Relaxed structures: P-3m1 Ba3MgNb2O9(0001) on P-3m1 MgAl2C2(0001)

2 cells of Ba3MgNb2O9(0001) on 6 of MgAl2C2(0001), with [2-1-10] along [1-100]; the film is strained by +1.2% and +1.2% in the plane and −0.5% along its normal. The learned potential PET-MAD placed the film on the substrate, for up to three pairs of terminations. DFT then relaxed up to 6 Å on each side of the interface, with the rest of the substrate held and the rest of the film rigid, and the same atoms of each slab alone.

The strained slab of P-3m1 Ba3MgNb2O9(0001) alone (18 Ba, 6 Mg, 12 Nb and 54 O atoms), relaxed in r2SCAN+rVV10:
90
Lattice="0 5.8304 0 -10.0986 0 0 0 0 33.6" pbc="T T F"
Mg -6.606 4.018 6.783
O -5.682 2.531 7.358
O -8.358 3.973 7.368
O -5.789 5.569 7.356
O -3.315 1.039 7.543
Ba -8.479 1.089 7.544
Ba -3.096 4.026 7.469
O -0.721 2.613 7.563
O -0.677 5.416 7.557
Nb -4.895 1.104 8.428
Nb -10.003 4.003 8.441
O -6.66 1.109 9.723
Ba -1.576 1.094 9.704
O -4.112 2.558 9.729
O -4.138 5.429 9.726
O -9.11 2.538 9.761
O -1.595 4.019 9.769
O -9.093 5.47 9.76
Ba -6.613 4.012 9.92
Nb -8.306 1.094 11.012
Nb -3.236 4.012 11.022
O -9.924 1.096 12.061
Ba -4.935 1.094 12.098
O -7.492 2.505 12.058
O -2.436 2.599 12.056
Ba -9.985 4.009 12.098
O -4.874 4.011 12.061
O -2.443 5.421 12.058
O -7.485 5.514 12.056
Mg -1.568 1.094 13.281
Mg -6.618 4.01 13.281
Ba -8.303 1.095 14.465
O -3.31 1.092 14.506
O -5.747 2.505 14.505
O -0.698 2.599 14.505
O -8.359 4.007 14.506
Ba -3.253 4.01 14.465
O -0.698 5.42 14.505
O -5.747 5.514 14.505
Nb -4.937 1.093 15.537
Nb -9.986 4.008 15.537
O -6.618 1.093 16.798
Ba -1.57 1.095 16.8
O -9.143 2.55 16.799
O -4.095 2.552 16.803
Ba -6.619 4.01 16.8
O -1.568 4.008 16.798
O -9.145 5.468 16.803
O -4.094 5.466 16.799
Nb -8.302 1.093 18.063
Nb -3.252 4.008 18.063
O -9.924 1.096 19.098
Ba -4.935 1.094 19.136
O -7.492 2.505 19.096
O -2.436 2.599 19.094
Ba -9.985 4.009 19.136
O -4.874 4.011 19.098
O -2.443 5.421 19.096
O -7.485 5.514 19.094
Mg -1.568 1.094 20.319
Mg -6.618 4.01 20.319
Ba -8.303 1.095 21.502
O -3.31 1.092 21.543
O -5.747 2.505 21.542
O -0.698 2.599 21.543
O -8.359 4.007 21.543
Ba -3.253 4.01 21.502
O -0.698 5.42 21.542
O -5.747 5.514 21.543
Nb -4.953 1.097 22.581
Nb -9.98 4.011 22.594
Ba -1.574 1.097 23.672
O -6.593 1.096 23.832
O -9.187 2.56 23.842
O -9.185 5.457 23.842
O -4.06 2.527 23.877
Ba -6.611 4.011 23.9
O -1.524 4.011 23.874
O -4.064 5.482 23.876
Nb -8.281 1.095 25.155
Nb -3.299 4.014 25.173
O -7.493 2.498 26.039
O -7.479 5.527 26.033
Ba -5.103 1.104 26.145
Ba -9.799 4.011 26.062
O -4.873 3.997 26.065
O -9.919 1.08 26.235
O -2.44 2.627 26.248
O -2.461 5.407 26.254
Mg -1.58 1.097 26.809
